Relaxed structures from a DFT study of an N vacancy near the interface of Al2O3 on GaN(0001)

They can include metastable forms and reference structures, such as a clean host or a free molecule. Learned potentials proposed many of the starting structures, and made any amorphous part.

A periodic cell (Al104Ga150H8N149O158, charge +2, net moment 1 μB), relaxed in HSE06:
569
Lattice="11.037 11.47 0 -11.92 11.47 0 -0.3313 -0.3754 23.6772" pbc="T T T"
N -3.624 5.5 0.044
N 0.787 10.087 0.041
N 0.352 21.572 0.041
N 2.525 4.013 0.07
N -0.53 4.786 0.126
N -3.18 13.931 0.102
N 8.295 13.93 0.117
N 2.08 15.473 0.075
N -0.963 16.258 0.106
N 0.332 1.695 0.197
N 4.727 6.276 0.187
N -4.526 8.559 0.154
N 6.96 8.579 0.155
N -7.582 9.37 0.184
N 3.9 9.366 0.19
N -5.386 11.65 0.241
N 6.094 11.653 0.235
N -0.114 13.162 0.199
N 4.299 17.739 0.166
N 1.669 7.067 0.26
N -1.446 7.835 0.296
N -2.329 10.892 0.28
N 9.154 10.896 0.284
N 1.236 18.537 0.258
N -1.868 19.325 0.287
N -4.074 16.986 0.593
Ga -8.934 10.635 0.741
Ga 2.536 10.63 0.74
Ga -6.774 12.951 0.673
Ga 4.709 12.961 0.671
Ga -9.768 13.674 0.697
Ga 1.713 13.664 0.7
Ga -4.595 15.144 0.663
Ga 6.906 15.212 0.673
Ga 3.867 15.943 0.744
Ga -1.01 3.015 0.773
Ga 4.3 4.471 0.755
Ga 1.217 5.244 0.797
Ga -1.909 6.005 0.801
Ga -4.93 6.753 0.768
Ga 6.475 6.835 0.798
Ga 3.452 7.587 0.827
Ga 0.326 8.361 0.836
Ga -5.818 9.829 0.825
Ga 5.655 9.853 0.829
Ga -0.518 11.337 0.796
Ga -1.446 14.483 0.771
Ga 0.794 16.712 0.795
Ga -2.249 17.513 0.81
Ga 3.039 19.047 0.816
Ga -0.088 19.848 0.836
Ga -0.956 22.819 0.801
Ga -2.804 9.085 0.883
Ga 8.685 9.1 0.89
Ga -3.62 12.195 0.852
Ga 7.855 12.209 0.852
N 2.107 2.208 2.672
N -0.982 2.977 2.724
N 4.303 4.494 2.725
N 1.223 5.266 2.743
N -4.954 6.791 2.73
N -8.943 10.626 2.708
N 2.535 10.625 2.709
N -0.529 11.377 2.741
N 10.95 11.38 2.743
N -6.747 12.911 2.67
N 4.737 12.918 2.664
N 1.666 13.675 2.674
N -1.425 14.449 2.728
N -4.55 15.115 2.714
N 6.949 15.203 2.674
N 3.861 15.965 2.71
N 0.785 16.733 2.744
Ga -4.086 16.958 2.718
N -1.872 6.018 2.753
N 6.479 6.835 2.795
N 3.423 7.568 2.767
N 0.344 8.335 2.772
N -2.763 9.092 2.807
N 8.72 9.094 2.816
N -5.837 9.858 2.764
N 5.644 9.865 2.769
N -3.631 12.157 2.783
N 7.843 12.166 2.779
N -2.253 17.505 2.804
N 2.99 19.037 2.755
N -0.091 19.809 2.774
Ga -8.5 12.407 3.339
Ga 2.987 12.409 3.341
Ga -6.306 14.675 3.344
Ga 5.195 14.692 3.329
Ga 0.347 1.706 3.358
Ga 2.535 3.98 3.361
Ga -0.544 4.754 3.385
Ga -3.644 5.503 3.358
Ga 4.734 6.276 3.374
Ga 1.656 7.048 3.394
Ga -1.43 7.804 3.389
Ga -4.528 8.569 3.404
Ga 6.954 8.595 3.421
Ga -7.614 9.36 3.37
Ga 3.861 9.364 3.373
Ga 0.791 10.114 3.402
Ga -2.299 10.877 3.397
Ga 9.177 10.897 3.4
Ga -5.417 11.655 3.364
Ga 6.061 11.67 3.366
Ga -0.087 13.165 3.358
Ga -3.186 13.937 3.383
Ga 8.28 13.963 3.369
Ga 2.111 15.446 3.356
Ga -0.965 16.212 3.4
Ga 4.318 17.746 3.355
Ga 1.231 18.517 3.39
Ga -1.859 19.293 3.404
Ga 0.353 21.592 3.4
N 0.344 1.697 5.317
N 2.538 3.987 5.323
N -0.539 4.751 5.339
N -3.634 5.518 5.311
N 4.752 6.283 5.33
N 1.657 7.041 5.343
N -1.421 7.808 5.34
N -4.516 8.59 5.347
N -7.617 9.359 5.323
N 3.866 9.356 5.328
N 0.782 10.106 5.347
N -2.294 10.882 5.347
N 9.182 10.882 5.348
N -5.404 11.658 5.319
N 6.076 11.658 5.317
N -8.502 12.411 5.302
N 2.98 12.406 5.302
N -0.098 13.164 5.319
N -3.173 13.948 5.342
N 8.295 13.943 5.325
N -6.285 14.706 5.309
N 5.199 14.696 5.291
N 2.097 15.45 5.318
N 4.313 17.761 5.31
N 1.216 18.512 5.343
N 0.338 21.582 5.344
N 6.975 8.596 5.364
N -0.981 16.21 5.358
N -1.868 19.286 5.357
Ga 3.877 15.97 5.927
Ga -0.09 -0.075 5.995
Ga 2.095 2.204 5.978
Ga -0.976 2.968 5.978
Ga 4.293 4.497 5.952
Ga 1.213 5.261 5.993
Ga -1.874 6.024 5.967
Ga -4.951 6.795 5.951
Ga 6.411 6.909 6.015
Ga -8.042 7.568 5.952
Ga 3.399 7.584 5.967
Ga 0.334 8.323 5.991
Ga -2.737 9.086 5.977
Ga 8.748 9.114 6.002
Ga -5.848 9.865 5.961
Ga 5.616 9.901 5.971
Ga -8.935 10.629 5.976
Ga 2.537 10.634 5.978
Ga -0.529 11.383 5.999
Ga -3.634 12.121 5.976
Ga 7.847 12.162 5.964
Ga -6.75 12.894 5.96
Ga 4.74 12.926 5.95
Ga 1.664 13.667 5.978
Ga -1.398 14.42 6.006
Ga -4.553 15.065 6.013
Ga 6.962 15.211 5.952
Ga 0.815 16.729 6.001
Ga -2.151 17.541 6.041
Ga -0.072 19.809 5.999
N 2.094 2.201 7.935
N -0.963 2.955 7.936
N -4.068 3.741 7.9
N 4.308 4.513 7.883
N -1.874 6.021 7.916
N -4.941 6.814 7.895
N 6.539 6.816 7.907
N -8.054 7.572 7.899
N 3.424 7.576 7.908
N 0.344 8.313 7.943
N -2.717 9.092 7.925
N -5.849 9.884 7.907
N 5.631 9.883 7.909
N -8.947 10.627 7.921
N 2.53 10.63 7.924
N -11.995 11.375 7.946
N -3.631 12.14 7.922
N 7.852 12.143 7.913
N -6.746 12.922 7.899
N 4.73 12.921 7.895
N 1.653 13.669 7.936
N -4.509 15.215 7.911
N 3.869 15.98 7.869
N -2.312 17.493 7.935
N -0.096 19.783 7.944
N -3.155 20.566 7.939
N 1.214 5.262 7.96
N -0.518 11.374 7.953
N -1.398 14.419 7.953
N 0.774 16.73 7.963
Ga -2.743 2.46 8.542
Ga 2.557 3.979 8.55
Ga -6.71 6.297 8.491
Ga 4.747 6.297 8.513
Ga -4.504 8.614 8.518
Ga 6.982 8.642 8.54
Ga -7.616 9.361 8.542
Ga 3.858 9.371 8.549
Ga -6.309 14.7 8.524
Ga 5.193 14.706 8.507
Ga 2.135 15.442 8.549
Ga 0.341 1.674 8.626
Ga -0.58 4.75 8.582
Ga -3.638 5.528 8.56
Ga 1.668 7.056 8.584
Ga -1.417 7.786 8.588
Ga -10.688 10.09 8.619
Ga 0.789 10.081 8.621
Ga -2.283 10.872 8.588
Ga 9.196 10.895 8.588
Ga -5.414 11.667 8.569
Ga 6.072 11.682 8.556
Ga -8.505 12.398 8.583
Ga 2.981 12.402 8.589
Ga -0.083 13.128 8.645
Ga -3.168 13.908 8.557
Ga -1 16.204 8.604
Ga -4.079 17.002 8.571
Ga 1.24 18.528 8.583
Ga -1.849 19.282 8.611
N -6.696 6.314 10.412
N 4.785 6.325 10.421
N -4.492 8.667 10.448
N -6.291 14.726 10.435
N 5.19 14.723 10.431
N -2.737 2.461 10.476
N 2.601 3.98 10.504
N -3.664 5.532 10.52
N -1.41 7.752 10.537
N 6.99 8.672 10.457
N -7.627 9.371 10.478
N 3.854 9.383 10.481
N -2.263 10.885 10.533
N 9.22 10.892 10.528
N -5.441 11.721 10.516
N 6.054 11.722 10.494
N -8.524 12.392 10.53
N 2.957 12.397 10.542
N -3.178 13.928 10.477
N 2.159 15.443 10.504
N -4.107 17.008 10.517
N -1.85 19.228 10.547
N 0.338 1.639 10.613
N -0.602 4.746 10.554
N 1.702 7.029 10.563
N -10.678 10.021 10.577
N 0.803 10.016 10.582
N -0.093 13.101 10.636
N -1.044 16.215 10.56
N 1.257 18.501 10.557
Ga 1.221 5.217 11.011
Ga -4.528 15.19 11.046
Ga 0.791 16.688 11.004
Ga -1.005 2.934 11.148
Ga -4.088 3.719 11.057
Ga 4.374 4.56 11.079
Ga -4.965 6.867 11.069
Ga 6.511 6.879 11.088
Ga -7.984 7.582 11.088
Ga 3.489 7.6 11.088
Ga -2.708 9.104 11.097
Ga 8.776 9.122 11.103
Ga -5.85 9.916 11.069
Ga 5.63 9.936 11.066
Ga -1.44 14.395 11.149
Ga 3.937 16.023 11.074
Ga 2.116 2.211 11.179
Ga -8.939 10.609 11.206
Ga 2.536 10.616 11.218
Ga -3.641 12.141 11.174
Ga 7.841 12.152 11.175
Ga -6.789 12.993 11.175
Ga 4.714 12.986 11.161
Ga 1.686 13.684 11.218
Ga -1.945 6.021 11.277
Ga 0.336 8.233 11.256
Ga -11.986 11.279 11.298
Ga -0.509 11.261 11.311
Ga -2.383 17.496 11.278
Ga -0.096 19.711 11.259
H -3.6 12.125 12.713
H 7.884 12.108 12.714
O 1.099 5.019 12.839
O -4.89 7.375 12.832
O 6.598 7.415 12.841
O 0.672 16.507 12.829
O -7.592 7.486 12.886
O 3.908 7.542 12.881
O -2.404 8.949 12.921
O -6.156 9.975 12.88
O 5.338 10.038 12.876
O 4.389 13.348 12.945
O -7.188 13.457 12.935
O -4.607 14.83 12.856
O 6.874 14.83 12.877
O 4.313 16.214 12.924
O -7.123 16.277 12.912
O -2.828 20.452 12.926
O 1.828 2.428 13.009
O -1.076 3.006 13.085
O -2.436 6.129 13.138
O -0.245 10.688 13.103
O -8.918 10.827 13.084
O 2.553 10.834 13.1
O 1.403 13.943 13.057
O -1.523 14.472 13.072
O -2.884 17.622 13.124
O -0.679 22.2 13.095
O 0.224 7.834 13.153
O -0.201 19.332 13.16
Al -3.336 7.662 13.667
Al 5.157 14.744 13.749
Al -6.312 14.788 13.732
Al -3.761 19.164 13.668
Al 0.533 3.57 13.784
Al -6.18 8.362 13.807
Al 5.309 8.433 13.809
Al 0.067 15.071 13.783
Al -2.75 2.911 13.891
Al 4.066 6.107 13.9
Al 0.851 6.373 13.938
Al 4.169 10.956 13.938
Al -3.2 14.356 13.873
Al 3.592 17.521 13.918
Al 0.413 17.856 13.93
Al -7.324 10.858 13.952
Al -0.909 9.179 14.076
Al -1.334 20.696 14.072
Al 1.134 11.085 14.327
Al -10.34 11.153 14.307
Al -9.024 13.84 14.441
Al 2.37 13.858 14.562
O 2.461 6.199 14.73
O -3.247 12.791 14.746
O -4.519 8.613 14.849
O 8.224 12.813 14.766
O -0.721 16.699 14.795
O 1.993 17.664 14.764
O -0.265 5.251 14.853
Al -2.123 5.74 14.918
O 6.988 8.647 14.851
Al -2.568 17.214 14.898
O -7.23 9.396 14.981
O 4.276 9.467 14.969
O -6.379 11.931 14.98
O 5.107 11.959 15.038
O -7.785 15.049 14.963
O 3.669 15.032 15.009
O -6.388 6.843 15.057
O 5.091 6.899 15.067
O -1.851 7.625 15.106
O -2.947 15.499 15.142
O -2.261 19.106 15.09
O 0.443 0.789 15.208
O -2.509 4.035 15.18
O 0.697 9.561 15.236
O -2.041 10.233 15.208
O 9.469 10.276 15.23
O -8.852 12.199 15.19
O -0.004 12.219 15.191
O 2.619 12.203 15.226
O -5.243 14.426 15.186
O 6.212 14.456 15.233
O 0.28 21.106 15.225
O 1.419 3.13 15.313
Al -1.762 11.95 15.363
Al 9.727 12.008 15.386
O 0.88 14.61 15.373
Al -4.888 12.627 15.567
Al 6.596 12.658 15.606
O -3.937 5.956 15.685
O -4.384 17.424 15.652
Al -3.525 9.637 15.925
Al 7.989 9.657 15.939
Al -4.985 7.322 16.128
Al 6.524 7.346 16.116
Al -4.457 15.686 16.234
Al -4.017 4.236 16.288
Al 2.481 6.53 16.465
O -4.228 11.091 16.539
Al -7.41 12.306 16.477
Al 4.074 12.317 16.516
Al 1.983 17.949 16.515
Al 0.667 2.045 16.628
O 7.271 11.099 16.564
Al 0.178 13.41 16.647
Al -0.572 16.487 16.587
Al -0.107 5.175 16.652
Al -7.416 9.147 16.67
Al 4.112 9.193 16.656
Al -7.629 15.421 16.676
Al 3.909 15.417 16.736
O -1.123 1.555 16.819
O 0.771 6.682 16.798
O 2.665 8.227 16.839
O -1.589 12.881 16.841
O -8.908 8.211 16.853
Al 0.954 8.931 16.875
O -2.163 17.279 16.899
O 0.316 17.911 16.906
Al 0.548 20.597 16.88
O -1.717 5.852 16.983
Al -1.899 7.626 17.025
Al -2.28 19.072 17.002
O -3.538 8.289 17.088
O -3.921 19.753 17.071
O -5.773 12.902 17.178
O 5.725 12.918 17.225
O -8.106 13.831 17.27
O 3.373 13.828 17.301
O -6.034 15.975 17.27
O 3.196 5.211 17.389
O -6.169 8.04 17.355
O 5.369 8.087 17.357
O -0.749 8.9 17.447
O 5.48 15.988 17.378
O 2.795 16.674 17.421
O -1.133 20.363 17.424
O 0.141 3.666 17.497
O -7.508 10.752 17.451
O 4.006 10.766 17.485
O -0.48 14.999 17.513
O -3.414 15.274 17.722
O -2.968 3.846 17.773
Al -1.967 2.459 18.033
Al -2.357 13.915 18.008
Al -4.779 11.831 18.057
Al 6.701 11.818 18.082
O -10.395 12.915 18.147
O 1.062 12.854 18.136
O 1.534 9.797 18.459
O -9.932 9.874 18.473
Al -2.821 16.818 18.589
Al -2.419 5.374 18.711
O -3.434 12.652 18.742
O 8.058 12.638 18.754
Al -8.655 13.787 18.944
O -2.228 18.638 18.95
O -1.805 7.224 19.032
Al 2.845 13.78 18.986
Al -6.076 16.103 19.047
Al -6.421 7.678 19.073
Al 5.081 7.692 19.059
Al -1.214 9.307 19.126
Al -1.615 20.824 19.083
O -5.58 10.8 19.241
Al 1.09 11.408 19.188
Al -10.376 11.472 19.209
Al 5.442 16.109 19.204
O 5.927 10.77 19.267
O -0.638 11.019 19.32
O -1.065 22.534 19.284
Al 0.32 3.499 19.364
O 2.155 3.691 19.39
Al 2.929 5.333 19.374
O -6.841 6.013 19.434
O 4.657 6.013 19.374
O 1.655 6.638 19.447
O -7.749 8.817 19.423
O -2.804 10.128 19.384
O 8.708 10.113 19.373
Al 4.103 10.648 19.375
Al -7.395 10.654 19.351
Al -0.144 14.921 19.384
O 1.678 15.142 19.36
Al 2.478 16.785 19.375
O -0.923 2.236 19.472
O -0.776 4.974 19.459
O 3.753 8.809 19.452
O -1.386 13.667 19.509
O -1.237 16.407 19.458
O -4.425 16.697 19.536
O 1.22 18.113 19.461
O -8.527 12.08 19.599
O 2.948 12.055 19.605
Al 1.485 19.919 19.643
O -3.951 5.202 19.715
Al 1.936 8.442 19.657
Al -2.073 11.966 19.676
Al 9.431 12 19.689
O 4.354 14.746 19.681
O -7.104 14.774 19.661
Al -0.22 6.676 19.844
Al -0.651 18.13 19.786
O -5 8.108 19.947
Al -4.38 9.697 19.874
Al 7.139 9.663 19.867
O 6.511 8.072 19.958
O 0.101 8.499 20.102
O -0.352 19.974 20.057
O -10.346 11.199 21.136
O 1.141 11.164 21.133
O 0.537 3.638 21.308
O 3.086 5.141 21.303
O -7.513 10.624 21.321
O 3.98 10.62 21.336
O -5.191 13.59 21.331
O 0.075 15.09 21.314
Al -4.314 16.62 21.314
O 2.591 16.603 21.304
O -2.618 12.11 21.413
O 8.884 12.109 21.415
O 6.284 13.563 21.353
O 2.034 8.633 21.478
O -9.46 8.657 21.464
O 2.949 13.748 21.546
O -8.5 13.763 21.547
Al -6.684 14.434 21.531
O 5.355 16.243 21.539
O -1.154 17.797 21.538
O -2.523 3.858 21.59
O -0.711 6.318 21.576
O 7.271 9.726 21.638
O -4.255 9.766 21.644
Al 4.79 14.415 21.555
O -3.017 15.391 21.594
O -6.045 16.279 21.605
Al -3.886 5.132 21.653
O -3.476 6.924 21.734
O -6.666 7.645 21.747
Al -8.755 11.934 21.672
Al 2.713 11.918 21.669
Al 2.242 3.651 21.843
O 4.834 7.639 21.758
O -1.464 9.262 21.753
Al 0.468 9.582 21.766
O -3.917 18.312 21.774
O -1.887 20.729 21.756
Al 0.032 21.073 21.77
Al -0.877 4.518 21.918
Al -4.862 8.074 21.891
Al 6.627 8.058 21.898
Al -3.587 13.607 21.894
Al 7.895 13.612 21.91
Al 1.783 15.108 21.856
Al -1.324 16.007 21.892
Al 4.498 5.9 22.009
Al -7.831 9.006 22.002
Al 3.657 9.001 22.006
Al 4.026 17.366 21.976
Al -1.869 7.528 22.148
Al -2.725 10.479 22.135
Al 8.775 10.482 22.14
Al -2.295 18.996 22.139
H -0.023 1.3 22.855
H 1.336 6.724 22.919
H -5.68 11.236 22.899
H 5.793 11.249 22.893
H -0.467 12.767 22.857
H 0.904 18.191 22.917
N -6.675 14.339 23.647
N -8.835 11.99 23.651
N 2.643 11.982 23.653
N 4.811 14.338 23.653
